Relaxed structures from a DFT study of Cl2 adsorbed on hydroxylated monoclinic ZrO2(-111), with 4.5 bridging OH per nm²

They can include metastable forms and reference structures, such as a clean host or a free molecule. Learned potentials proposed many of the starting structures, and made any amorphous part.

A slab (Cl2H12O78Zr36), relaxed in r2SCAN+rVV10 with the first 45 atoms held:
128
Lattice="11.9703 0 0 -4.9808 11.1149 0 0 0 27" pbc="T T F"
H 0.136 2.003 5.001
H 6.455 5.707 5.001
H 0.808 9.414 5
H 7.439 2.711 5.131
H 1.79 6.416 5.131
H -3.862 10.115 5.135
O -0.314 2.757 5.399
O 6.005 6.461 5.4
O 0.357 10.167 5.4
O 7.946 3.331 5.665
O 2.297 7.037 5.664
O -3.355 10.739 5.665
O 10.665 0.424 6.316
O 5.014 4.129 6.315
O -0.636 7.834 6.316
O 4.149 0.677 6.63
O 8.146 0.699 6.563
Zr 9.684 2.355 6.648
O -1.501 4.382 6.631
O 2.496 4.404 6.561
Zr 4.033 6.059 6.648
O -3.155 8.109 6.562
O 4.819 8.087 6.63
Zr -1.617 9.764 6.647
Zr 3.741 2.632 7.046
Zr -1.91 6.337 7.046
Zr 4.411 10.042 7.046
Zr 6.226 0.108 7.101
Zr 0.575 3.813 7.1
Zr 6.894 7.518 7.101
O 1.75 2.014 7.175
O 8.07 5.719 7.178
O 2.42 9.424 7.178
Zr 0.501 0.4 7.405
Zr 6.821 4.106 7.405
Zr 1.17 7.811 7.405
O 5.89 2.14 7.743
O 0.24 5.845 7.743
O 6.559 9.55 7.743
O -0.659 2.231 8.026
O 5.661 5.936 8.027
O 0.011 9.641 8.027
O 8.57 3.07 8.241
O 2.919 6.775 8.241
O -2.731 10.48 8.24
O 3.794 3.013 8.992
O -1.858 6.706 8.99
O 4.48 10.425 8.981
O 6.676 0.199 9.312
O 1.036 3.901 9.325
O 7.357 7.602 9.319
O 0.241 0.315 9.544
O 6.568 4.022 9.546
O 0.906 7.717 9.543
Zr -0.082 5.738 9.846
Zr 5.535 2.042 9.851
Zr 6.236 9.435 9.853
O 4.242 0.462 10.024
O -1.4 4.17 10.033
O 4.913 7.88 10.004
Zr -0.269 2.336 10.166
Zr 6.039 6.043 10.176
Zr 0.383 9.746 10.163
Zr 8.63 3.57 10.265
Zr 2.97 7.26 10.257
Zr -2.686 10.961 10.263
O 9.742 1.736 10.438
O 4.095 5.435 10.418
O -1.567 9.133 10.407
Zr 8.43 0.146 10.543
Zr 2.788 3.859 10.613
Zr -2.88 7.567 10.59
O 1.786 1.869 10.881
O 8.101 5.572 10.902
O 2.444 9.284 10.86
O 7.308 1.995 11.086
O 1.659 5.697 11.12
O -4.007 9.406 11.118
O -1.11 6.598 11.436
O 5.219 10.316 11.442
O 4.543 2.891 11.464
O -0.209 2.803 12.193
O 6.106 6.585 12.178
O 0.431 10.202 12.187
O 3.33 7.39 12.389
O -2.345 11.056 12.402
O 8.984 3.659 12.472
O 8.091 0.039 12.626
O 2.437 3.739 12.711
O -3.217 7.464 12.69
Zr 1.547 1.768 13.036
Zr 2.175 9.184 13.014
Zr 7.82 5.506 13.056
Zr 7.702 2.036 13.19
O 6.589 3.865 13.198
O 0.233 0.192 13.33
Zr 2.13 5.795 13.328
O 0.934 7.581 13.29
Zr -3.567 9.494 13.346
Zr -1.069 6.975 13.375
Zr 5.225 10.72 13.385
Zr 4.599 3.269 13.454
O 5.84 1.427 13.739
O 4.179 5.249 13.725
Zr -1.264 3.605 13.763
O 0.174 5.194 13.791
Zr 4.969 7.293 13.768
O -1.477 8.924 13.783
O 6.459 8.922 13.804
Zr -0.686 10.937 13.782
O 9.651 1.583 13.946
O 3.34 1.727 14.113
O -2.337 5.473 14.116
O 3.966 9.227 14.115
O 0.438 2.594 14.725
O 6.639 6.282 14.742
O 1.054 9.975 14.758
O 3.037 6.861 15.019
O -2.637 10.535 15.04
H 6.371 5.558 15.331
H 1.563 10.583 15.305
H 2.588 7.602 15.442
H 1.943 0.181 15.472
H 0.171 2.043 15.466
O 9.936 3.379 15.902
Cl 7.963 3.319 15.958
Cl 5.637 3.442 16.151
H 10.033 4.234 16.347

A slab (Cl2H12O78Zr36), relaxed in r2SCAN+rVV10 with the first 45 atoms held:
128
Lattice="11.9703 0 0 -4.9808 11.1149 0 0 0 27" pbc="T T F"
H 0.136 2.003 5.001
H 6.455 5.707 5.001
H 0.808 9.414 5
H 7.439 2.711 5.131
H 1.79 6.416 5.131
H -3.862 10.115 5.135
O -0.314 2.757 5.399
O 6.005 6.461 5.4
O 0.357 10.167 5.4
O 7.946 3.331 5.665
O 2.297 7.037 5.664
O -3.355 10.739 5.665
O 10.665 0.424 6.316
O 5.014 4.129 6.315
O -0.636 7.834 6.316
O 4.149 0.677 6.63
O 8.146 0.699 6.563
Zr 9.684 2.355 6.648
O -1.501 4.382 6.631
O 2.496 4.404 6.561
Zr 4.033 6.059 6.648
O -3.155 8.109 6.562
O 4.819 8.087 6.63
Zr -1.617 9.764 6.647
Zr 3.741 2.632 7.046
Zr -1.91 6.337 7.046
Zr 4.411 10.042 7.046
Zr 6.226 0.108 7.101
Zr 0.575 3.813 7.1
Zr 6.894 7.518 7.101
O 1.75 2.014 7.175
O 8.07 5.719 7.178
O 2.42 9.424 7.178
Zr 0.501 0.4 7.405
Zr 6.821 4.106 7.405
Zr 1.17 7.811 7.405
O 5.89 2.14 7.743
O 0.24 5.845 7.743
O 6.559 9.55 7.743
O -0.659 2.231 8.026
O 5.661 5.936 8.027
O 0.011 9.641 8.027
O 8.57 3.07 8.241
O 2.919 6.775 8.241
O -2.731 10.48 8.24
O 3.799 3.021 8.98
O -1.855 6.714 8.99
O 4.47 10.43 8.988
O 6.685 0.192 9.312
O 1.029 3.903 9.312
O 7.355 7.603 9.322
O 0.239 0.313 9.543
O 6.565 4.023 9.546
O 0.911 7.727 9.545
Zr 5.561 2.03 9.839
Zr -0.091 5.739 9.846
Zr 6.228 9.442 9.852
O 4.247 0.462 10.007
O -1.405 4.168 10.027
O 4.915 7.877 10.007
Zr -0.276 2.336 10.155
Zr 6.039 6.045 10.176
Zr 0.386 9.75 10.17
Zr 8.619 3.553 10.274
Zr 2.969 7.266 10.261
Zr -2.68 10.966 10.258
O 9.75 1.729 10.438
O 4.094 5.436 10.422
O -1.56 9.134 10.416
Zr 8.425 0.158 10.58
Zr 2.773 3.869 10.574
Zr -2.877 7.569 10.59
O 1.782 1.876 10.864
O 8.103 5.571 10.898
O 2.449 9.291 10.885
O 7.3 1.991 11.096
O 1.653 5.705 11.106
O -3.999 9.404 11.11
O 4.526 2.878 11.421
O -1.109 6.596 11.443
O 5.205 10.298 11.452
O -0.199 2.85 12.183
O 6.098 6.565 12.196
O 0.445 10.235 12.196
O 3.346 7.376 12.394
O -2.3 11.071 12.388
O 8.985 3.642 12.452
O 8.106 0.065 12.689
O 2.455 3.757 12.673
O -3.209 7.46 12.695
Zr 1.56 1.773 13.016
Zr 7.845 5.482 13.035
Zr 2.194 9.193 13.028
O 0.253 0.187 13.204
O 6.563 3.89 13.199
Zr 7.734 2.075 13.323
Zr 2.132 5.799 13.325
O 0.94 7.592 13.267
Zr -3.552 9.5 13.324
Zr 4.585 3.268 13.357
Zr -1.056 6.973 13.384
Zr 5.258 10.719 13.392
Zr -1.248 3.573 13.747
O 5.801 1.483 13.801
O 0.197 5.204 13.82
O 4.188 5.233 13.783
Zr 4.975 7.271 13.786
O -1.47 8.929 13.799
Zr -0.682 10.955 13.784
O 9.783 1.584 13.9
O 6.5 8.931 13.876
O 3.324 1.765 14.119
O -2.323 5.446 14.099
O 3.996 9.199 14.109
O 0.451 2.543 14.691
O 6.701 6.26 14.764
O 1.065 9.988 14.761
O 3.019 6.864 15.023
O -2.679 10.563 15.014
O 8.076 2.97 15.261
H 1.572 10.589 15.317
H 1.851 0.191 15.431
H 7.215 6.824 15.351
H 2.562 7.603 15.44
H 0.802 2.927 15.503
H 7.475 3.657 15.573
Cl 9.871 3.382 16.446
Cl -0.314 3.856 17.515

A slab (Cl2H12O78Zr36), relaxed in r2SCAN+rVV10 with the first 45 atoms held:
128
Lattice="11.9703 0 0 -4.9808 11.1149 0 0 0 27" pbc="T T F"
H 0.136 2.003 5.001
H 6.455 5.707 5.001
H 0.808 9.414 5
H 7.439 2.711 5.131
H 1.79 6.416 5.131
H -3.862 10.115 5.135
O -0.314 2.757 5.399
O 6.005 6.461 5.4
O 0.357 10.167 5.4
O 7.946 3.331 5.665
O 2.297 7.037 5.664
O -3.355 10.739 5.665
O 10.665 0.424 6.316
O 5.014 4.129 6.315
O -0.636 7.834 6.316
O 4.149 0.677 6.63
O 8.146 0.699 6.563
Zr 9.684 2.355 6.648
O -1.501 4.382 6.631
O 2.496 4.404 6.561
Zr 4.033 6.059 6.648
O -3.155 8.109 6.562
O 4.819 8.087 6.63
Zr -1.617 9.764 6.647
Zr 3.741 2.632 7.046
Zr -1.91 6.337 7.046
Zr 4.411 10.042 7.046
Zr 6.226 0.108 7.101
Zr 0.575 3.813 7.1
Zr 6.894 7.518 7.101
O 1.75 2.014 7.175
O 8.07 5.719 7.178
O 2.42 9.424 7.178
Zr 0.501 0.4 7.405
Zr 6.821 4.106 7.405
Zr 1.17 7.811 7.405
O 5.89 2.14 7.743
O 0.24 5.845 7.743
O 6.559 9.55 7.743
O -0.659 2.231 8.026
O 5.661 5.936 8.027
O 0.011 9.641 8.027
O 8.57 3.07 8.241
O 2.919 6.775 8.241
O -2.731 10.48 8.24
O 3.796 3.011 8.987
O -1.854 6.718 8.987
O 4.469 10.424 8.989
O 6.687 0.199 9.32
O 1.032 3.9 9.313
O 7.354 7.605 9.319
O 0.241 0.315 9.544
O 6.563 4.018 9.546
O 0.91 7.725 9.546
Zr 5.56 2.031 9.844
Zr -0.09 5.736 9.843
Zr 6.231 9.441 9.847
O 4.248 0.464 10.015
O -1.407 4.168 10.012
O 4.916 7.875 10.012
Zr -0.281 2.338 10.16
Zr 6.035 6.045 10.171
Zr 0.388 9.75 10.175
Zr 8.62 3.556 10.266
Zr 2.967 7.265 10.264
Zr -2.68 10.966 10.262
O 9.743 1.728 10.425
O 4.09 5.433 10.415
O -1.559 9.134 10.42
Zr 8.427 0.155 10.585
Zr 2.773 3.867 10.582
Zr -2.877 7.568 10.586
O 1.778 1.875 10.88
O 8.094 5.576 10.886
O 2.446 9.288 10.885
O 7.301 1.994 11.123
O 1.652 5.697 11.106
O -3.997 9.407 11.111
O 4.543 2.897 11.434
O -1.119 6.578 11.439
O 5.212 10.294 11.447
O -0.209 2.86 12.182
O 6.089 6.533 12.198
O 0.442 10.237 12.2
O 8.976 3.658 12.416
O 3.348 7.367 12.393
O -2.301 11.078 12.395
O 8.099 0.049 12.687
O 2.447 3.755 12.685
O -3.214 7.456 12.687
Zr 1.539 1.778 13.023
Zr 7.84 5.488 13.026
Zr 2.192 9.19 13.037
O 0.266 0.187 13.246
O 0.935 7.573 13.222
Zr 7.749 2.064 13.318
O 6.593 3.878 13.306
Zr 2.119 5.793 13.322
Zr -3.537 9.499 13.325
Zr 4.594 3.263 13.376
Zr -1.053 6.97 13.375
Zr 5.266 10.684 13.386
O 5.812 1.487 13.79
O 9.839 1.549 13.772
Zr -1.313 3.555 13.753
O 4.186 5.228 13.795
Zr 4.967 7.253 13.791
O -1.475 8.921 13.782
Zr -0.674 10.957 13.792
O 0.196 5.196 13.863
O 6.511 8.913 13.865
O 3.317 1.772 14.127
O -2.325 5.459 14.111
O 3.996 9.177 14.111
O 1.039 9.949 14.73
O 0.393 2.56 14.755
O 6.715 6.282 14.767
O 2.997 6.858 15.024
O -2.646 10.552 15.025
O 8.667 3.171 15.1
H 0.902 3.162 15.307
H 7.218 6.915 15.289
H 1.888 0.183 15.439
H 2.56 7.605 15.448
H 8.193 3.893 15.534
H 1.495 10.288 15.513
Cl 8.145 1.383 16.352
Cl 2.595 10.783 17.45

A slab (Cl2H12O78Zr36), relaxed in r2SCAN+rVV10 with the first 45 atoms held:
128
Lattice="11.9703 0 0 -4.9808 11.1149 0 0 0 27" pbc="T T F"
H 0.136 2.003 5.001
H 6.455 5.707 5.001
H 0.808 9.414 5
H 7.439 2.711 5.131
H 1.79 6.416 5.131
H -3.862 10.115 5.135
O -0.314 2.757 5.399
O 6.005 6.461 5.4
O 0.357 10.167 5.4
O 7.946 3.331 5.665
O 2.297 7.037 5.664
O -3.355 10.739 5.665
O 10.665 0.424 6.316
O 5.014 4.129 6.315
O -0.636 7.834 6.316
O 4.149 0.677 6.63
O 8.146 0.699 6.563
Zr 9.684 2.355 6.648
O -1.501 4.382 6.631
O 2.496 4.404 6.561
Zr 4.033 6.059 6.648
O -3.155 8.109 6.562
O 4.819 8.087 6.63
Zr -1.617 9.764 6.647
Zr 3.741 2.632 7.046
Zr -1.91 6.337 7.046
Zr 4.411 10.042 7.046
Zr 6.226 0.108 7.101
Zr 0.575 3.813 7.1
Zr 6.894 7.518 7.101
O 1.75 2.014 7.175
O 8.07 5.719 7.178
O 2.42 9.424 7.178
Zr 0.501 0.4 7.405
Zr 6.821 4.106 7.405
Zr 1.17 7.811 7.405
O 5.89 2.14 7.743
O 0.24 5.845 7.743
O 6.559 9.55 7.743
O -0.659 2.231 8.026
O 5.661 5.936 8.027
O 0.011 9.641 8.027
O 8.57 3.07 8.241
O 2.919 6.775 8.241
O -2.731 10.48 8.24
O 3.796 3.003 8.995
O -1.847 6.73 8.987
O 4.466 10.434 8.98
O 6.683 0.201 9.315
O 1.039 3.895 9.321
O 7.349 7.601 9.31
O 0.246 0.319 9.546
O 6.565 4.021 9.546
O 0.907 7.719 9.542
Zr 5.558 2.034 9.847
Zr 6.222 9.442 9.848
Zr -0.091 5.735 9.857
O 4.245 0.464 10.027
O -1.408 4.178 9.996
O 4.913 7.868 10.015
Zr 0.396 9.742 10.137
Zr -0.274 2.338 10.172
Zr 6.036 6.044 10.168
Zr 8.624 3.571 10.256
Zr 2.968 7.25 10.258
Zr -2.684 10.964 10.277
O 9.746 1.741 10.425
O 4.087 5.422 10.408
O -1.547 9.143 10.441
Zr 8.437 0.159 10.582
Zr 2.773 3.855 10.603
Zr -2.876 7.571 10.574
O 1.792 1.861 10.904
O 8.098 5.598 10.883
O 2.447 9.278 10.866
O 7.31 2.004 11.115
O 1.648 5.69 11.118
O -3.999 9.396 11.083
O 5.18 10.285 11.423
O 4.561 2.893 11.459
O -1.116 6.603 11.458
O -0.179 2.925 12.163
O 6.083 6.501 12.196
O 0.474 10.273 12.16
O 8.978 3.712 12.401
O 3.329 7.345 12.388
O -2.328 11.044 12.466
O 8.087 0.038 12.687
O 2.453 3.74 12.71
O -3.19 7.494 12.69
Zr 7.83 5.505 13.035
Zr 2.229 9.169 13.014
O 0.231 0.183 13.11
Zr 1.526 1.777 13.057
O 0.909 7.615 13.244
Zr 7.793 2.093 13.283
O 6.608 3.885 13.339
Zr 2.096 5.785 13.337
Zr -3.607 9.486 13.312
Zr 4.602 3.257 13.405
Zr -1.078 7.029 13.402
Zr 5.242 10.686 13.388
O 9.845 1.578 13.626
Zr -1.313 3.602 13.73
O 6.445 8.871 13.701
Zr -0.558 10.967 13.704
O 5.875 1.486 13.833
O 0.157 5.239 13.812
O 4.183 5.214 13.798
Zr 4.957 7.246 13.784
O -1.527 9.036 13.941
O 3.359 1.699 14.106
O -2.342 5.508 14.124
O 3.977 9.152 14.103
O 0.356 2.581 14.72
O 1.111 9.975 14.737
O 6.709 6.317 14.766
O 2.974 6.847 15.015
O 8.752 3.064 15.098
H 7.209 6.915 15.332
H 1.66 10.539 15.296
H 0.202 1.899 15.388
H 2.528 7.589 15.438
H 8.307 3.777 15.571
Cl -3.524 10.387 15.731
H 9.028 1.589 15.924
Cl 10.579 0.075 16.182
O 8.97 0.648 16.261
